Relaxed structures from a DFT study of these cases:
- a Ga dangling bond (backed by three N) with added F near the interface of Al2SiO5 on GaN(0001)
- a Ga dangling bond (backed by three N) near the interface of Al2SiO5 on GaN(0001)

They can include metastable forms and reference structures, such as a clean host or a free molecule. Learned potentials proposed many of the starting structures, and made any amorphous part.

A periodic cell (Al30FGa75H4N75O76Si15, net moment 1 μB), relaxed in r2SCAN:
276
Lattice="11.4785 0 0 -0.4415 11.47 0 0.5053 -0.5656 23.5528" pbc="T T T"
N 3.597 0.909 0.018
N 8.085 5.588 0.001
N 7.243 8.611 0.039
N 1.003 10.13 0.022
N 2.692 3.957 0.059
N 10.29 7.843 0.05
N 9.394 10.86 0.058
Ga 8.458 0.699 0.429
Ga 7.519 3.78 0.39
Ga 5.386 1.488 0.483
Ga 10.76 3.005 0.514
Ga 3.645 7.525 0.536
Ga 4.5 4.512 0.563
Ga 1.418 5.291 0.618
Ga 9.882 5.996 0.595
Ga 6.704 6.828 0.624
Ga 0.592 8.325 0.646
Ga 5.851 9.825 0.565
Ga 2.823 10.544 0.585
Ga 2.26 2.183 0.671
Ga 8.945 9.071 0.72
Ga -0.318 11.375 0.698
N 7.503 3.773 2.318
N 10.79 2.949 2.429
N 8.48 0.689 2.455
N 5.402 1.436 2.466
N 4.5 4.497 2.538
N 3.62 7.556 2.53
N 5.857 9.882 2.53
N 2.762 10.61 2.55
N 2.31 2.182 2.599
N 1.421 5.286 2.572
N 9.826 6.02 2.555
N 6.732 6.805 2.579
N 0.566 8.324 2.581
N 8.953 9.098 2.637
N -0.336 11.367 2.619
Ga 8.927 2.536 2.694
Ga 5.834 3.228 3.125
Ga 6.72 0.191 3.167
Ga 3.653 0.917 3.191
Ga 0.542 1.69 3.224
Ga 2.748 3.994 3.188
Ga 11.129 4.724 3.219
Ga 8.046 5.484 3.191
Ga 4.954 6.283 3.168
Ga 1.885 7.049 3.228
Ga 10.277 7.795 3.223
Ga 7.162 8.584 3.21
Ga 4.085 9.334 3.175
Ga 1.01 10.103 3.233
Ga 9.366 10.895 3.223
F 9.18 3.733 4.106
N 6.718 0.17 5.13
N 5.873 3.235 5.103
N 4.946 6.295 5.133
N 4.07 9.349 5.141
N 3.647 0.933 5.154
N 0.537 1.7 5.183
N 2.762 3.987 5.153
N 11.195 4.761 5.189
N 8.009 5.575 5.185
N 1.878 7.067 5.177
N 10.279 7.812 5.174
N 7.157 8.608 5.164
N 0.991 10.123 5.184
N 9.378 10.862 5.17
N 8.924 2.372 5.745
Ga 11.578 -0.086 5.837
Ga 5.41 1.466 5.779
Ga 2.322 2.209 5.808
Ga 4.529 4.509 5.767
Ga 1.461 5.28 5.81
Ga 9.821 6.02 5.783
Ga 6.694 6.826 5.794
Ga 3.644 7.567 5.798
Ga 0.561 8.338 5.828
Ga 8.937 9.069 5.8
Ga 5.818 9.86 5.794
Ga 2.76 10.621 5.82
Ga 8.461 0.553 5.867
Ga 10.751 2.995 5.883
Ga 7.588 3.782 5.851
N 5.393 1.47 7.732
N 4.509 4.513 7.727
N 9.839 6.034 7.736
N 6.7 6.814 7.746
N 3.651 7.566 7.747
N 11.572 -0.094 7.807
N 8.496 0.645 7.82
N 2.316 2.203 7.783
N 10.745 2.989 7.829
N 7.583 3.764 7.809
N 1.453 5.282 7.761
N 0.575 8.358 7.785
N 8.938 9.086 7.758
N 5.825 9.873 7.751
N 2.754 10.617 7.787
Ga 8.055 5.561 8.346
Ga 6.702 0.193 8.379
Ga 3.65 0.924 8.413
Ga 0.547 1.688 8.435
Ga 8.945 2.477 8.377
Ga 5.814 3.255 8.398
Ga 2.761 4.006 8.402
Ga 11.172 4.778 8.398
Ga 4.946 6.283 8.415
Ga 1.9 7.063 8.403
Ga 10.283 7.819 8.376
Ga 7.157 8.59 8.38
Ga 4.072 9.327 8.434
Ga 0.998 10.136 8.477
Ga 9.369 10.845 8.466
N 6.707 0.227 10.297
N 5.811 3.266 10.34
N 11.176 4.766 10.346
N 8.082 5.564 10.271
N 1.905 7.057 10.337
N 10.315 7.817 10.316
N 7.147 8.575 10.32
N 3.643 0.915 10.387
N 0.515 1.685 10.393
N 8.954 2.49 10.35
N 2.748 4.005 10.375
N 4.941 6.261 10.375
N 4.073 9.3 10.388
N 9.319 10.847 10.442
N 0.986 10.169 10.496
Ga 2.298 2.207 10.905
Ga 7.604 3.798 10.858
Ga 9.838 6.049 10.885
Ga 6.717 6.785 10.914
Ga 5.844 9.882 10.916
Ga 8.445 0.715 10.972
Ga 5.401 1.467 10.96
Ga 10.704 3.007 10.988
Ga 1.444 5.303 10.979
Ga 0.59 8.323 10.955
Ga 8.912 9.009 11.034
Ga 11.497 -0.07 11.077
Ga 4.504 4.512 11.067
Ga 3.645 7.527 11.129
Ga 2.82 10.593 11.121
H 9.004 8.604 12.506
O 5.998 10.33 12.628
O 7.575 3.835 12.71
O 9.798 5.683 12.729
O 6.832 6.411 12.702
O 8.348 1.084 12.843
O 5.453 1.815 12.818
O 2.241 2.095 12.766
O 0.968 8.182 12.766
O 11.095 0.372 12.925
O 11.104 3.159 12.899
O 4.164 4.168 12.934
O 1.197 5.455 12.881
O 3.577 7.086 12.91
O 3.305 10.449 12.889
Al 7.114 2.264 13.414
Al 0.619 1.783 13.527
Al 11.148 4.834 13.5
Al 8.19 5.43 13.519
Al 3.869 2.242 13.622
Al 2.161 6.661 13.806
Al 9.507 0.185 13.893
O 8.142 10.095 14.016
Si 6.455 10.08 14.114
Si 0.556 8.825 14.192
Al 6.355 7.046 14.311
O 1.334 10.212 14.447
Si 2.873 10.8 14.386
Si 4.282 4.767 14.466
O 10.496 8.892 14.477
O 8.133 7.035 14.635
O 3.46 0.897 14.665
O 5.952 8.655 14.662
O 8.748 4.475 14.893
O 5.562 5.601 14.873
Al 8.839 8.635 14.851
O 7.108 2.408 15.082
O 2.951 5.516 15.114
O 1.159 7.545 15.093
O 6.479 -0.268 15.165
O 0.789 1.74 15.201
O 4.09 3.254 15.152
O 11.196 5.242 15.278
O 9.732 0.76 15.471
O 3.554 10.276 15.847
Si 9.762 4.756 16.04
Al 0.099 6.752 16.439
O 8.634 9.24 16.422
Al 1.063 0.828 16.578
Si 6.668 2.444 16.575
Al 5.611 -0.371 16.651
O 5.303 1.525 16.845
Al 3.626 2.402 16.76
O 10.105 3.371 16.872
O 0.757 10.582 16.876
Al 9.492 1.384 17.011
O 1.771 3.517 16.981
Al 2.78 5.049 16.975
O 9.697 6.114 16.965
O 6.609 3.898 17.218
O 2.685 0.982 17.313
O 1.461 6.184 17.428
O 11.153 8.15 17.397
Al 2.654 10.641 17.396
O 7.771 1.607 17.517
Al 0.238 3.244 17.715
O 3.891 6.615 17.684
O 6.71 6.792 17.713
O 6.525 10.13 17.749
O 4.006 3.89 17.756
Si 8.139 9.706 17.83
O 11.309 1.392 17.886
Si 0.386 9.422 17.967
O 9.353 -0.273 18.233
Al 8.427 6.742 18.222
O 2.022 9.06 18.192
O 4.207 10.811 18.217
Al 2.416 7.332 18.445
Si 5.323 6.903 18.509
Al 5.562 4.085 18.59
O 8.432 8.45 18.825
Al 10.744 0.142 19.237
O 11.315 4.108 19.176
Al 5.438 10.062 19.212
O 11.228 10.184 19.204
O 8.809 5.308 19.265
O 4.968 8.304 19.27
Al 7.538 1.71 19.367
O 9.164 2.534 19.428
O 5.392 5.59 19.537
O 6.196 2.799 19.615
Si 9.744 4.088 19.653
O 7.078 0.065 19.945
O 2.076 6.964 20.048
O 10.69 0.888 20.883
O 5.349 10.015 21.079
O 1.778 -0.394 21.242
O 7.66 1.954 21.317
O 1.409 2.563 21.257
O 10.101 3.807 21.277
O 2.324 4.727 21.28
O 9.386 7.308 21.288
O 6.363 7.489 21.339
O 8.044 9.861 21.333
O 4.574 2.589 21.351
O 0.264 6.027 21.43
O 0.234 8.649 21.44
O 2.94 9.017 21.36
Al 9.437 2.126 21.501
Si 6.206 2.907 21.466
Al 0.456 4.243 21.503
O 6.677 4.449 21.472
Al 5.68 5.864 21.496
Si 2.436 6.352 21.486
O 4.066 6.666 21.494
Al 4.621 8.423 21.525
Si 6.751 10.799 21.464
Al 0.862 0.968 21.694
Al 7.933 8.143 21.69
Al 3.034 3.2 21.763
Si 10.874 7.316 21.843
Si 1.532 9.58 21.797
H 4.05 0.345 22.55
H 8.584 5.102 22.537
H 9.92 10.201 22.593
N 7.177 -0.349 23.239
N 6.27 2.671 23.348
N 9.47 1.929 23.401
N 11.706 4.188 23.449
N 2.322 6.517 23.357
N 1.015 1.066 23.54
N 5.486 5.71 23.521
N 4.638 8.728 23.492

A periodic cell (Al30FGa75H4N75O76Si15, charge +4, net moment 1 μB), relaxed in r2SCAN:
276
Lattice="11.4785 0 0 -0.4415 11.47 0 0.5053 -0.5656 23.5528" pbc="T T T"
N 3.611 0.913 0.017
N 0.496 1.661 0.047
N 8.082 5.552 0.008
N 10.321 7.84 0.027
N 1.036 10.127 0.012
N 9.423 10.854 0.028
N 2.712 3.957 0.066
Ga 8.487 0.688 0.394
Ga 7.547 3.74 0.435
N 4.97 6.276 0.35
Ga 5.405 1.461 0.47
Ga 3.601 7.59 0.538
Ga 5.909 9.827 0.532
Ga 10.737 3.013 0.583
Ga 4.482 4.445 0.641
Ga 1.457 5.304 0.599
Ga 9.893 6.006 0.554
Ga 6.778 6.853 0.61
Ga 0.607 8.334 0.64
Ga 2.837 10.569 0.587
Ga 2.277 2.182 0.656
Ga 8.962 9.069 0.664
Ga -0.298 11.362 0.666
N 8.485 0.652 2.426
N 5.418 1.427 2.468
N 7.586 3.756 2.468
N 9.825 6.045 2.523
N 3.63 7.57 2.537
N 5.874 9.865 2.506
N 2.774 10.612 2.548
N 2.323 2.185 2.59
N 10.714 2.977 2.617
N 4.509 4.479 2.601
N 1.458 5.297 2.558
N 6.752 6.808 2.578
N 0.576 8.325 2.577
N 8.961 9.094 2.598
N -0.327 11.351 2.596
Ga 8.899 2.457 2.779
Ga 6.723 0.167 3.129
Ga 5.835 3.205 3.136
Ga 11.169 4.822 3.125
Ga 8.065 5.524 3.148
Ga 3.666 0.911 3.183
Ga 0.584 1.646 3.165
Ga 2.745 3.985 3.197
Ga 4.962 6.288 3.157
Ga 1.9 7.065 3.222
Ga 10.287 7.819 3.2
Ga 7.18 8.592 3.188
Ga 4.102 9.343 3.163
Ga 1.026 10.098 3.223
Ga 9.376 10.879 3.175
F 8.858 2.428 4.971
N 6.713 0.17 5.104
N 3.643 0.918 5.147
N 0.57 1.654 5.136
N 5.819 3.208 5.107
N 11.153 4.802 5.094
N 8.066 5.515 5.124
N 4.959 6.285 5.125
N 7.174 8.598 5.146
N 4.072 9.345 5.128
N 9.385 10.887 5.142
N 2.722 3.976 5.157
N 1.878 7.063 5.168
N 10.279 7.814 5.158
N 0.992 10.117 5.177
Ga 10.821 3.011 5.428
Ga 11.59 -0.109 5.838
Ga 5.388 1.435 5.79
Ga 2.349 2.193 5.818
Ga 7.393 3.912 5.841
Ga 4.475 4.52 5.766
Ga 1.457 5.293 5.798
Ga 9.825 6.042 5.785
Ga 6.703 6.827 5.771
Ga 3.651 7.566 5.793
Ga 0.567 8.337 5.825
Ga 8.945 9.06 5.794
Ga 5.808 9.827 5.788
Ga 2.76 10.606 5.824
Ga 8.412 0.414 5.863
N 10.149 2.825 7.226
N 8.441 0.607 7.74
N 5.4 1.445 7.728
N 7.508 3.753 7.722
N 4.483 4.519 7.714
N 1.485 5.32 7.737
N 9.838 6.032 7.721
N 6.721 6.79 7.715
N 3.667 7.566 7.734
N 8.934 9.098 7.743
N 5.82 9.836 7.734
N 11.574 -0.1 7.797
N 2.377 2.185 7.781
N 0.568 8.347 7.776
N 2.752 10.6 7.789
N 11.133 3.093 7.99
Ga 6.658 0.13 8.39
Ga 3.683 0.887 8.44
Ga 8.635 2.379 8.415
Ga 5.733 3.242 8.403
Ga 2.753 4.01 8.42
Ga 8.058 5.548 8.353
Ga 4.951 6.281 8.414
Ga 1.931 7.097 8.415
Ga 10.272 7.845 8.388
Ga 7.159 8.572 8.387
Ga 0.741 1.536 8.533
Ga 11.256 5.004 8.492
Ga 4.073 9.312 8.451
Ga 1.005 10.1 8.496
Ga 9.368 10.849 8.47
N 6.714 0.215 10.289
N 8.94 2.479 10.298
N 5.804 3.255 10.324
N 8.073 5.542 10.255
N 1.894 7.058 10.337
N 10.299 7.811 10.313
N 7.146 8.566 10.32
N 3.645 0.905 10.396
N 0.532 1.659 10.422
N 2.736 4.005 10.373
N 11.174 4.789 10.371
N 4.935 6.258 10.361
N 4.075 9.295 10.393
N 9.315 10.856 10.413
N 0.978 10.156 10.496
Ga 2.32 2.21 10.945
Ga 7.583 3.797 10.883
Ga 9.812 6.058 10.922
Ga 6.707 6.776 10.918
Ga 8.442 0.689 11.005
Ga 5.407 1.451 10.978
Ga 10.708 3.002 10.963
Ga 1.459 5.311 11.027
Ga 0.575 8.313 10.985
Ga 8.906 9.018 11.038
Ga 5.841 9.869 10.951
Ga 11.488 -0.102 11.114
Ga 4.501 4.514 11.074
Ga 3.638 7.524 11.138
Ga 2.814 10.579 11.141
H 9.063 8.722 12.522
O 6.021 10.382 12.639
O 7.572 3.807 12.712
O 9.77 5.668 12.736
O 6.811 6.38 12.689
O 8.369 1.07 12.847
O 5.462 1.804 12.818
O 2.233 2.081 12.781
O 0.896 8.172 12.793
O 11.072 0.342 12.927
O 11.088 3.14 12.856
O 4.153 4.147 12.906
O 1.161 5.452 12.884
O 3.529 7.063 12.897
O 3.294 10.422 12.895
Al 7.123 2.24 13.432
Al 0.597 1.763 13.521
Al 11.121 4.808 13.506
Al 8.166 5.427 13.539
Al 3.871 2.222 13.625
Al 2.114 6.668 13.82
Al 9.495 0.139 13.934
Si 6.417 10.062 14.139
O 8.105 10.064 14.083
Si 0.502 8.829 14.228
Al 6.32 7.031 14.301
Si 4.244 4.757 14.439
O 1.291 10.222 14.431
Si 2.838 10.786 14.386
O 8.096 7.025 14.623
O 5.873 8.631 14.616
O 10.449 8.905 14.555
O 3.462 0.882 14.665
O 8.713 4.449 14.889
O 5.521 5.59 14.854
Al 8.795 8.613 14.933
O 7.139 2.317 15.104
O 4.067 3.246 15.131
O 2.894 5.485 15.063
O 1.114 7.547 15.119
O 6.444 -0.313 15.217
O 0.742 1.702 15.188
O 11.171 5.209 15.272
O 9.722 0.696 15.517
O 3.498 10.251 15.842
Si 9.736 4.722 16.029
Al 11.525 6.737 16.464
O 8.516 9.116 16.53
Al 0.961 0.765 16.559
Si 6.643 2.407 16.576
Al 5.511 -0.335 16.656
Al 3.514 2.372 16.71
O 5.254 1.523 16.853
O 10.065 3.342 16.864
O 1.726 3.473 16.896
Al 2.704 5.014 16.899
O 9.675 6.094 16.938
O 0.663 10.52 16.875
Al 9.448 1.349 17.043
O 6.55 3.883 17.166
O 2.602 0.935 17.271
O 1.425 6.154 17.424
Al 2.559 10.607 17.367
O 3.853 6.585 17.465
O 6.731 6.834 17.523
O 11.082 8.099 17.482
O 7.744 1.647 17.592
Al 11.688 3.219 17.677
O 3.91 3.854 17.728
O 11.267 1.377 17.897
Si 8.095 9.694 17.929
O 6.501 10.192 17.898
Si 0.327 9.388 18.009
O 9.351 -0.308 18.247
Al 8.424 6.77 18.158
Si 5.296 6.899 18.206
O 1.972 9.028 18.184
O 4.115 10.787 18.201
Al 2.431 7.31 18.376
Al 5.468 4.026 18.489
O 8.349 8.419 18.939
O 11.338 4.169 19.104
O 4.865 8.188 19.097
Al 5.265 9.886 19.121
Al 10.721 0.142 19.271
O 8.787 5.347 19.266
O 5.378 5.615 19.29
O 11.218 10.185 19.253
Al 7.562 1.923 19.432
O 9.219 2.607 19.456
Si 9.795 4.167 19.634
O 6.158 2.95 19.685
O 2.23 6.946 20.007
O 7.409 0.377 20.238
O 10.686 0.935 20.913
O 5.475 10.012 20.921
Al 5.6 6.018 20.985
O 6.385 7.533 21.246
O 1.769 -0.355 21.292
O 1.434 2.576 21.296
O 10.198 3.899 21.267
O 2.426 4.708 21.291
O 9.477 7.232 21.265
O 3.009 9.117 21.325
O 4.586 2.384 21.431
O 7.719 2.49 21.411
O 0.315 8.636 21.414
O 8.14 9.832 21.35
Si 6.865 10.793 21.436
Al 9.464 2.231 21.491
Si 6.128 2.991 21.548
Al 0.532 4.231 21.521
O 0.454 6.054 21.464
Si 2.434 6.339 21.473
O 4.103 6.708 21.586
Al 8.01 8.11 21.556
Al 4.646 8.497 21.593
Al 0.84 0.998 21.725
O 6.132 4.605 21.724
Al 3.092 3.158 21.763
Si 10.958 7.313 21.823
Si 1.576 9.611 21.781
H 4.074 0.37 22.548
H 8.591 5.041 22.541
H 9.932 10.202 22.561
N 7.209 -0.365 23.221
N 9.488 1.937 23.431
N 2.344 6.528 23.369
N 6.276 2.677 23.453
N 11.727 4.181 23.494
N 7.776 8.023 23.514
N 4.673 8.765 23.497

A periodic cell (Al30FGa75H4N75O76Si15, charge +2, net moment 1 μB), relaxed in r2SCAN:
276
Lattice="11.4785 0 0 -0.4415 11.47 0 0.5053 -0.5656 23.5528" pbc="T T T"
N 3.586 0.914 0.004
N 0.469 1.659 0.047
N 8.066 5.562 0.049
N 10.282 7.845 0.042
N 7.235 8.607 0.023
N 0.995 10.127 0.018
N 9.385 10.859 0.045
N 2.692 3.962 0.052
Ga 8.445 0.689 0.422
Ga 5.377 1.487 0.469
Ga 7.538 3.753 0.477
Ga 3.634 7.531 0.503
Ga 5.84 9.822 0.532
Ga 2.255 2.191 0.647
Ga 10.701 3.012 0.59
Ga 4.495 4.518 0.552
Ga 1.418 5.297 0.58
Ga 9.873 6.006 0.558
Ga 6.687 6.833 0.597
Ga 0.584 8.326 0.628
Ga 2.816 10.544 0.558
Ga 8.934 9.07 0.695
Ga -0.329 11.364 0.678
N 8.46 0.655 2.441
N 5.395 1.438 2.462
N 7.57 3.753 2.481
N 4.5 4.497 2.536
N 1.433 5.296 2.543
N 9.814 6.043 2.533
N 3.616 7.556 2.512
N 5.842 9.87 2.51
N 2.752 10.612 2.533
N 2.302 2.189 2.579
N 10.686 2.975 2.602
N 6.721 6.806 2.568
N 0.559 8.326 2.571
N 8.944 9.096 2.623
N -0.35 11.361 2.604
Ga 8.882 2.455 2.854
Ga 6.696 0.169 3.134
Ga 5.806 3.221 3.127
Ga 11.15 4.803 3.14
Ga 8.045 5.531 3.143
Ga 4.941 6.287 3.146
Ga 4.072 9.332 3.146
Ga 3.643 0.912 3.168
Ga 0.554 1.667 3.179
Ga 2.742 3.995 3.164
Ga 1.888 7.063 3.202
Ga 10.274 7.814 3.204
Ga 7.152 8.589 3.178
Ga 1.006 10.103 3.214
Ga 9.356 10.886 3.188
F 8.615 2.361 4.94
N 6.699 0.159 5.108
N 3.648 0.911 5.134
N 0.605 1.647 5.129
N 5.797 3.217 5.1
N 2.723 3.983 5.138
N 11.18 4.84 5.09
N 8.06 5.504 5.122
N 4.951 6.285 5.118
N 7.163 8.592 5.143
N 4.061 9.345 5.119
N 1.882 7.085 5.154
N 10.269 7.82 5.164
N 0.98 10.122 5.173
N 9.372 10.902 5.151
Ga 11.04 3.083 5.668
Ga 11.582 -0.093 5.834
Ga 5.385 1.437 5.78
Ga 2.372 2.192 5.815
Ga 7.415 3.869 5.824
Ga 4.473 4.521 5.762
Ga 1.475 5.321 5.794
Ga 9.822 6.035 5.778
Ga 6.701 6.813 5.76
Ga 3.65 7.571 5.785
Ga 0.56 8.342 5.818
Ga 8.934 9.073 5.787
Ga 5.8 9.829 5.777
Ga 2.752 10.607 5.812
Ga 8.407 0.467 5.854
N 10.007 2.798 7.218
N 8.414 0.591 7.746
N 5.39 1.444 7.724
N 11.262 3.132 7.671
N 7.473 3.749 7.722
N 4.477 4.525 7.713
N 1.501 5.346 7.738
N 9.84 6.016 7.719
N 6.718 6.787 7.708
N 3.667 7.568 7.73
N 8.935 9.094 7.739
N 5.807 9.829 7.728
N 11.565 -0.075 7.797
N 2.4 2.187 7.784
N 0.566 8.359 7.774
N 2.745 10.602 7.782
Ga 8.054 5.531 8.333
Ga 6.647 0.128 8.375
Ga 3.674 0.888 8.436
Ga 8.637 2.379 8.422
Ga 5.722 3.242 8.397
Ga 2.751 4.018 8.41
Ga 11.258 4.915 8.435
Ga 4.949 6.282 8.407
Ga 1.927 7.102 8.409
Ga 10.274 7.828 8.37
Ga 7.156 8.569 8.366
Ga 4.063 9.312 8.438
Ga 0.69 1.625 8.477
Ga 0.991 10.127 8.482
Ga 9.357 10.856 8.455
N 8.074 5.54 10.244
N 6.703 0.215 10.28
N 8.932 2.478 10.315
N 5.797 3.256 10.328
N 11.173 4.776 10.341
N 1.898 7.058 10.335
N 10.301 7.81 10.3
N 7.143 8.562 10.3
N 3.641 0.901 10.4
N 0.52 1.675 10.393
N 2.737 4.007 10.374
N 4.937 6.255 10.362
N 4.068 9.291 10.385
N 9.311 10.853 10.416
N 0.976 10.165 10.489
Ga 2.308 2.208 10.927
Ga 7.58 3.799 10.879
Ga 9.821 6.049 10.892
Ga 6.713 6.775 10.907
Ga 5.838 9.865 10.921
Ga 8.431 0.687 10.994
Ga 5.4 1.451 10.973
Ga 10.705 3.006 10.961
Ga 1.448 5.31 11.011
Ga 0.576 8.318 10.96
Ga 8.904 9.009 11.02
Ga 11.489 -0.081 11.089
Ga 4.495 4.513 11.081
Ga 3.639 7.52 11.136
Ga 2.813 10.576 11.141
H 9.018 8.649 12.496
O 6.039 10.367 12.609
O 7.578 3.821 12.713
O 9.787 5.677 12.72
O 6.837 6.396 12.685
O 8.362 1.083 12.84
O 5.46 1.81 12.816
O 2.237 2.095 12.771
O 0.946 8.179 12.757
O 11.091 0.365 12.92
O 11.094 3.153 12.864
O 4.161 4.154 12.934
O 1.182 5.445 12.892
O 3.564 7.054 12.902
O 3.32 10.397 12.893
Al 7.118 2.251 13.427
Al 0.611 1.782 13.53
Al 11.127 4.821 13.515
Al 8.189 5.427 13.537
Al 3.869 2.227 13.632
Al 2.163 6.636 13.83
Al 9.51 0.17 13.909
O 8.143 10.083 14.03
Si 6.455 10.079 14.106
Si 0.548 8.815 14.191
Al 6.343 7.04 14.295
O 1.329 10.202 14.438
Si 2.874 10.773 14.387
Si 4.284 4.751 14.474
O 10.488 8.873 14.481
O 3.462 0.87 14.642
O 8.118 7.026 14.63
O 5.927 8.65 14.611
O 8.789 4.459 14.883
O 5.572 5.585 14.857
Al 8.835 8.621 14.873
O 7.124 2.405 15.09
O 2.957 5.503 15.123
O 1.162 7.54 15.088
O 6.475 -0.274 15.159
O 0.788 1.758 15.201
O 4.091 3.237 15.155
O 11.203 5.245 15.285
O 9.739 0.764 15.476
O 3.554 10.263 15.848
Si 9.773 4.758 16.056
Al 0.096 6.764 16.442
O 8.622 9.219 16.442
Al 5.611 -0.374 16.65
Al 1.069 0.855 16.586
Si 6.684 2.445 16.583
Al 3.648 2.406 16.782
O 5.319 1.527 16.851
O 10.113 3.392 16.916
O 0.754 10.603 16.877
Al 9.504 1.368 17.026
O 1.764 3.523 17.024
Al 2.774 5.051 16.995
O 9.691 6.127 16.963
O 6.624 3.902 17.221
O 2.697 0.991 17.307
O 1.455 6.191 17.432
O 11.15 8.167 17.393
Al 2.652 10.647 17.392
O 7.787 1.613 17.529
O 3.885 6.62 17.697
O 6.701 6.802 17.723
Al 11.716 3.256 17.771
O 4.02 3.898 17.758
Si 8.135 9.705 17.846
O 6.523 10.132 17.753
O 11.308 1.401 17.907
Si 0.384 9.439 17.966
O 9.36 -0.275 18.239
Al 8.422 6.751 18.225
O 2.018 9.071 18.189
O 4.204 10.817 18.213
Al 2.406 7.345 18.444
Si 5.315 6.911 18.52
Al 5.577 4.095 18.59
O 8.422 8.454 18.851
Al 5.431 10.072 19.21
O 11.239 10.194 19.216
Al 10.745 0.144 19.258
O 11.321 4.095 19.259
O 8.81 5.316 19.269
O 4.953 8.309 19.293
Al 7.536 1.715 19.371
O 9.154 2.541 19.47
O 5.394 5.594 19.547
O 6.206 2.818 19.632
Si 9.727 4.096 19.688
O 7.083 0.073 19.944
O 2.058 6.974 20.047
O 10.671 0.894 20.913
O 5.346 10.027 21.077
O 1.75 -0.373 21.291
O 1.409 2.557 21.278
O 10.069 3.821 21.321
O 2.322 4.72 21.27
O 9.383 7.296 21.284
O 6.356 7.491 21.334
O 2.932 9.041 21.345
O 8.044 9.868 21.34
O 7.647 1.943 21.351
O 4.599 2.588 21.391
O 0.227 8.648 21.435
Al 9.42 2.134 21.521
Si 6.226 2.919 21.48
Al 0.446 4.226 21.472
O 6.692 4.46 21.497
Al 5.674 5.866 21.478
O 0.27 6.017 21.451
Si 2.422 6.347 21.473
O 4.054 6.667 21.491
Al 4.611 8.426 21.482
Si 6.749 10.805 21.457
Al 0.83 0.984 21.735
Al 7.93 8.144 21.659
Al 3.042 3.198 21.752
Si 10.871 7.313 21.83
Si 1.521 9.585 21.788
H 4.047 0.347 22.535
H 8.533 5.02 22.581
H 9.904 10.201 22.579
N 7.168 -0.35 23.24
N 2.312 6.518 23.347
N 9.454 1.927 23.441
N 6.293 2.684 23.403
N 11.691 4.168 23.478
N 5.473 5.712 23.517
N 4.626 8.731 23.472
